Relaxed surfaces of GaSbSe (Pm)

Miller indices refer to the conventional cell with roughly a = 7.3 Å, b = 3.9 Å, c = 6.3 Å, beta = 102.6°. A slab's termination, or an adsorbate's site, needn't be the most stable one. Unless it was free, the lattice is the bulk crystal's, which may come from another functional.

A (001) slab (6 Ga, 6 Sb and 6 Se atoms), relaxed in r2SCAN with the first 6 atoms held:
18
Lattice="3.9227 0 0 0 7.361 0 0 0 29.9161" pbc="T T F"
Se 1.961 3.173 13.188
Sb 0 6.65 14.006
Ga 0 1.937 14.07
Sb 1.961 6.775 16.046
Se 0 2.737 16.449
Ga 1.961 4.222 16.728
Se 1.961 1.531 7.159
Sb 0 5.013 7.685
Ga 0 0.251 7.973
Ga 1.961 2.38 9.551
Sb 1.961 4.985 9.74
Se 0 1.083 10.34
Se 1.961 4.134 19.443
Sb 0 0.213 19.935
Ga 0 2.806 20.185
Ga 1.961 5.008 21.852
Sb 1.961 0.247 22.006
Se 0 3.682 22.571

A (010) slab (16 Ga, 16 Sb and 16 Se atoms), relaxed in r2SCAN with the first 18 atoms held:
48
Lattice="6.1942 0 0 3.0118 14.3739 0 0 0 29.9707" pbc="T T F"
Se 2.445 0.481 13.024
Ga 6.143 0.747 13.024
Sb 5.508 3.319 13.024
Se 7.048 7.668 13.024
Ga 4.552 7.934 13.024
Sb 3.917 10.506 13.024
Sb 1.333 3.638 14.985
Ga 1.447 6.279 14.985
Se 3.958 6.537 14.985
Sb 5.936 10.825 14.985
Ga 6.05 13.465 14.985
Se 8.561 13.724 14.985
Se 2.445 0.481 16.947
Ga 6.143 0.747 16.947
Sb 5.508 3.319 16.947
Se 7.048 7.668 16.947
Ga 4.552 7.934 16.947
Sb 3.917 10.506 16.947
Se 3.995 7.011 7.176
Sb 1.673 3.686 7.602
Ga 1.889 6.215 7.802
Sb 5.367 3.255 8.887
Se 2.442 0.246 8.986
Ga 4.518 7.937 9.308
Se 7.052 7.871 9.256
Ga 0.276 0.957 9.505
Sb 3.774 10.405 9.871
Sb 1.363 3.69 10.715
Ga 6.032 13.534 11.038
Ga 1.454 6.33 11.069
Se 8.576 13.738 11.09
Se 3.965 6.408 11.191
Sb 6.167 10.905 11.196
Sb 1.564 3.718 18.775
Se 8.568 13.595 18.78
Ga 1.429 6.347 18.933
Se 3.973 6.552 18.881
Ga 6.057 13.517 18.902
Sb 5.966 10.877 19.256
Sb 5.365 3.218 20.099
Ga 4.879 8.144 20.466
Se 2.449 0.684 20.714
Ga 6.11 0.75 20.663
Se 7.045 7.433 20.984
Sb 3.776 10.442 21.084
Ga 6.492 13.402 22.169
Sb 6.276 10.873 22.369
Se 8.598 14.198 22.795

A (10-1) slab (6 Ga, 6 Sb and 6 Se atoms), relaxed in r2SCAN with the first 6 atoms held:
18
Lattice="3.9227 0 0 0 8.5346 0 0 0 27.9363" pbc="T T F"
Se 0 3.47 12.356
Sb 0 7.963 13.406
Ga 1.961 4.32 13.605
Sb 1.961 6.606 14.933
Ga 0 1.252 15.327
Se 1.961 2.749 15.58
Se 0 7.11 7.249
Sb 0 2.874 8.257
Ga 1.961 7.74 8.464
Sb 1.961 1.541 9.787
Ga 0 4.781 10.087
Se 1.961 6.204 10.558
Se 0 0.447 17.814
Sb 0 4.611 18.31
Ga 1.961 1.284 19.111
Ga 0 6.99 19.472
Sb 1.961 3.718 20.162
Se 1.961 7.871 20.723

A (10-2) slab (10 Ga, 10 Sb and 10 Se atoms), relaxed in r2SCAN with the first 10 atoms held:
30
Lattice="3.9227 0 0 0 14.686 0 0 0 28.3152" pbc="T T F"
Ga 1.961 0.266 11.652
Sb 1.961 2.874 12.081
Sb 0 10.308 13.203
Se 0 5.736 13.817
Se 1.961 14.184 14.056
Ga 0 12.695 14.351
Ga 1.961 6.974 14.683
Sb 1.961 9.582 15.113
Sb 0 2.33 16.234
Se 0 12.443 16.848
Sb 0 11.553 7.32
Se 1.961 0.682 7.946
Se 0 7.017 7.851
Ga 0 14.034 8.329
Ga 1.961 8.237 8.768
Sb 1.961 10.836 9.207
Sb 0 3.211 10.06
Ga 0 5.888 10.135
Se 0 13.679 10.91
Se 1.961 7.132 11.024
Se 1.961 6.118 17.302
Ga 0 4.616 17.469
Ga 1.961 13.759 17.664
Sb 1.961 1.638 18.171
Sb 0 8.878 18.885
Ga 0 11.448 19.287
Ga 1.961 6.012 19.874
Se 0 4.526 20.034
Se 1.961 12.716 20.032
Sb 1.961 8.436 20.886
